Relaxed crystal structures

PbAu2O4 (I41/a), relaxed in PBE:
{"group": "I4_1/a", "origin": 2, "cell": {"a": 6.357, "c": 10.309}, "sites": [["Pb", "4a", 0, 0.25, 0.125], ["Au", "8d", 0, 0, 0.5], ["O", "16f", 0.1526, 0.4742, 0.3281]]}

Cs2Au4Si (F-43m), relaxed in PBE:
{"group": "F-43m", "cell": {"a": 9.542}, "sites": [["Si", "4a", 0, 0, 0], ["Au", "16e", 0.1448, 0.1448, 0.1448], ["Cs", "4b", 0.5, 0.5, 0.5], ["Cs", "4d", 0.75, 0.75, 0.75]]}
